Relaxed structures: Pnma BaCO3(001) on P4bm Ba2TiSi2O8(110)

2 cells of BaCO3(001) on 1 of Ba2TiSi2O8(110), with [010] along [001]; the film is strained by −3.1% and −3.8% in the plane and +3.1% along its normal. The learned potential PET-MAD placed the film on the substrate, for up to three pairs of terminations. DFT then relaxed up to 6 Å on each side of the interface, with the rest of the substrate held and the rest of the film rigid, and the same atoms of each slab alone.

The interface (32 Ba, 20 C, 108 O, 12 Si and 6 Ti atoms), relaxed in r2SCAN+rVV10:
178
Lattice="5.1564 0 0 0 12.0694 0 0 0 53.76" pbc="T T F"
O 1.214 6.59 6.607
Ti 2.772 6.101 7.011
O 2.907 4.425 7.508
O 2.868 1.659 7.901
Ba 0.213 9.157 7.899
Si 2.338 3.06 8.352
O 3.31 7.194 8.405
O 3.54 10.735 8.421
O 0.78 3.306 8.51
Ba 4.92 1.054 9.368
O 1.158 10.651 9.709
O 3.107 3.345 9.849
O 1.01 7.575 9.75
Si 2.758 10.568 9.804
Si 2.593 7.548 9.884
Ba 0.072 5.062 10.199
O 3.171 9.005 10.304
O 3.164 6.544 10.988
O 3.374 11.372 11.077
Si 2.618 3.03 11.399
O 1.032 2.993 11.457
Ba 0.12 9.406 11.938
O 3.32 1.706 12.016
O 3.302 4.273 12.212
O 1.063 0 12.841
Ti 2.764 0 12.841
O 1.063 6.035 12.841
Ti 2.764 6.035 12.841
O 3.326 7.75 13.624
O 3.326 10.354 13.624
Ba 5.144 3.017 13.768
O 1.052 9.052 14.34
Si 2.644 9.052 14.313
O 3.326 0.783 14.556
O 3.326 5.252 14.556
O 1.052 1.499 15.858
Si 2.644 1.472 15.858
O 3.251 3.017 15.858
O 1.052 4.535 15.858
Si 2.644 4.563 15.858
Ba 5.144 6.962 15.858
O 3.251 9.052 15.858
Ba 5.144 11.142 15.858
O 3.326 0.783 17.161
O 3.326 5.252 17.161
O 1.052 9.052 17.377
Si 2.644 9.052 17.404
Ba 5.144 3.017 17.949
O 3.326 7.75 18.093
O 3.326 10.354 18.093
O 1.063 0 18.876
Ti 2.764 0 18.876
O 1.063 6.035 18.876
Ti 2.764 6.035 18.876
O 3.338 1.733 19.564
O 3.344 4.303 19.575
Ba 0.091 9.31 19.795
O 1.074 3.011 20.332
Si 2.664 3.013 20.283
O 3.309 11.464 20.666
O 3.17 6.596 20.75
O 3.118 9.079 21.389
Ba 0.051 5.119 21.677
O 3.293 3.003 21.802
O 0.907 7.643 21.755
Si 2.501 7.621 21.799
Ba 5.136 1.001 21.916
Si 2.713 10.606 21.927
O 1.123 10.691 22.078
O 3.525 10.89 23.282
O 1.134 2.999 23.383
Si 2.725 3.118 23.366
O 3.03 7.405 23.352
O 3.211 4.664 23.734
Ba 0.083 8.912 23.999
O 3.557 2.012 24.163
O 0.772 5.995 24.269
Ti 2.407 6.156 24.644
Ba 2.905 11.932 25.556
Ba 0.013 3.711 25.663
O 0.341 10.855 25.92
O 1.969 7.569 26.14
O 2.7 4.918 26.198
O 4.144 7.952 26.413
C 2.976 7.908 26.911
O 1.617 1.951 26.968
O 3.834 1.94 27.062
C 0.294 10.887 27.221
C 2.679 5.028 27.506
C 2.699 2 27.652
O 4.309 10.941 27.813
O 1.385 10.971 27.896
O 1.56 4.989 28.101
O 3.796 5.103 28.108
O 2.764 8.113 28.166
Ba 0.219 7.205 28.756
O 2.666 2.021 28.943
Ba 0.145 1.157 29.081
Ba 2.769 10.214 30.206
Ba 2.752 4.198 30.507
O 0.182 9.235 30.645
O 0.178 3.252 30.661
O 1.296 0.214 31.344
O 4.217 0.221 31.345
O 1.296 6.249 31.344
O 4.217 6.256 31.345
C 0.179 3.212 31.945
C 0.179 9.247 31.945
C 0.178 0.195 31.984
C 0.178 6.229 31.984
O 1.297 3.229 32.592
O 4.217 3.238 32.591
O 1.297 9.263 32.592
O 4.217 9.272 32.591
O 0.177 0.203 33.285
O 0.177 6.238 33.285
Ba 2.756 1.157 33.513
Ba 2.756 7.191 33.513
Ba 0.18 4.145 35.022
Ba 0.18 10.18 35.022
O 2.757 5.097 35.249
O 2.757 11.131 35.249
O 1.641 2.067 35.943
O 3.874 2.073 35.94
O 1.641 8.102 35.943
O 3.874 8.108 35.94
C 2.757 5.103 36.548
C 2.757 11.137 36.548
C 2.759 2.086 36.586
C 2.759 8.12 36.586
O 1.637 5.085 37.191
O 3.875 5.092 37.191
O 1.637 11.12 37.191
O 3.875 11.126 37.191
O 2.756 2.081 37.886
O 2.756 8.116 37.886
Ba 0.18 1.129 38.112
Ba 0.18 7.164 38.112
Ba 2.756 4.176 39.621
Ba 2.756 10.21 39.621
O 0.177 3.225 39.846
O 0.177 9.26 39.846
O 1.296 0.214 40.543
O 4.217 0.221 40.544
O 1.296 6.249 40.543
O 4.217 6.256 40.544
C 0.179 3.212 41.144
C 0.179 9.247 41.144
C 0.178 0.195 41.183
C 0.178 6.229 41.183
O 1.297 3.229 41.791
O 4.217 3.238 41.79
O 1.297 9.263 41.791
O 4.217 9.272 41.79
O 0.178 0.204 42.476
O 0.178 6.239 42.476
Ba 2.757 1.15 42.721
Ba 2.757 7.185 42.721
Ba 0.179 4.145 44.212
Ba 0.179 10.18 44.212
O 2.756 5.073 44.45
O 2.756 11.108 44.45
O 1.648 2.074 45.182
O 3.872 2.077 45.185
O 1.648 8.108 45.182
O 3.872 8.112 45.185
C 2.759 2.052 45.842
C 2.757 5.107 45.755
C 2.759 8.087 45.842
C 2.757 11.142 45.755
O 1.637 5.11 46.375
O 3.877 5.118 46.372
O 1.637 11.144 46.375
O 3.877 11.153 46.372
Ba 0.182 1.066 47.147
O 2.758 1.943 47.117
Ba 0.182 7.101 47.147
O 2.758 7.978 47.117

The strained slab of Pnma BaCO3(001) alone (20 Ba, 20 C and 60 O atoms), relaxed in r2SCAN+rVV10:
100
Lattice="5.1564 0 0 0 12.0694 0 0 0 34.56" pbc="T T F"
Ba 0.17 4.092 6.702
O 2.748 4.973 6.74
Ba 0.17 10.126 6.702
O 2.748 11.008 6.74
O 1.626 2.091 7.465
O 3.869 2.091 7.465
O 1.626 8.125 7.465
O 3.869 8.126 7.465
C 2.748 5.065 8.017
C 2.748 11.1 8.016
C 2.748 2.09 8.082
C 2.748 8.125 8.082
O 1.634 5.081 8.674
O 3.862 5.081 8.674
O 1.634 11.116 8.673
O 3.862 11.116 8.674
O 2.747 2.066 9.389
O 2.747 8.101 9.389
Ba 0.169 1.132 9.624
Ba 0.169 7.167 9.624
Ba 2.747 4.164 11.129
Ba 2.747 10.199 11.129
O 0.169 3.22 11.367
O 0.169 9.255 11.367
O 1.286 0.213 12.057
O 4.206 0.22 12.058
O 1.286 6.248 12.057
O 4.206 6.255 12.058
C 0.167 0.194 12.698
C 0.168 3.211 12.658
C 0.167 6.228 12.698
C 0.168 9.245 12.658
O 1.286 3.228 13.305
O 4.206 3.237 13.304
O 1.286 9.262 13.305
O 4.206 9.271 13.304
O 0.167 0.202 13.998
O 0.167 6.237 13.998
Ba 2.745 1.155 14.226
Ba 2.745 7.19 14.226
Ba 0.169 4.144 15.735
Ba 0.169 10.179 15.735
O 2.746 5.096 15.962
O 2.746 11.13 15.962
O 1.631 2.066 16.656
O 3.863 2.072 16.654
O 1.631 8.101 16.656
O 3.863 8.107 16.654
C 2.748 2.084 17.299
C 2.746 5.101 17.261
C 2.748 8.119 17.299
C 2.746 11.136 17.261
O 1.626 5.084 17.904
O 3.864 5.091 17.904
O 1.626 11.119 17.904
O 3.864 11.125 17.904
O 2.745 2.08 18.599
O 2.745 8.115 18.599
Ba 0.169 1.128 18.826
Ba 0.169 7.163 18.826
Ba 2.745 4.174 20.334
Ba 2.745 10.209 20.334
O 0.167 3.224 20.559
O 0.167 9.259 20.559
O 1.286 0.213 21.256
O 4.206 0.22 21.257
O 1.286 6.248 21.256
O 4.206 6.255 21.257
C 0.167 0.194 21.897
C 0.168 3.211 21.857
C 0.167 6.228 21.897
C 0.168 9.245 21.857
O 1.286 3.228 22.504
O 4.206 3.237 22.503
O 1.286 9.262 22.504
O 4.206 9.271 22.503
O 0.168 0.203 23.189
O 0.168 6.238 23.189
Ba 2.746 1.149 23.434
Ba 2.746 7.184 23.434
Ba 0.169 4.144 24.925
Ba 0.169 10.179 24.925
O 2.745 5.072 25.163
O 2.745 11.107 25.163
O 1.638 2.072 25.895
O 3.861 2.076 25.898
O 1.638 8.107 25.895
O 3.861 8.111 25.898
C 2.746 5.106 26.468
C 2.746 11.141 26.468
C 2.748 2.051 26.555
C 2.748 8.086 26.555
O 1.626 5.109 27.088
O 3.866 5.117 27.085
O 1.626 11.143 27.088
O 3.866 11.152 27.085
O 2.747 1.942 27.83
O 2.747 7.976 27.83
Ba 0.171 1.065 27.861
Ba 0.171 7.1 27.861
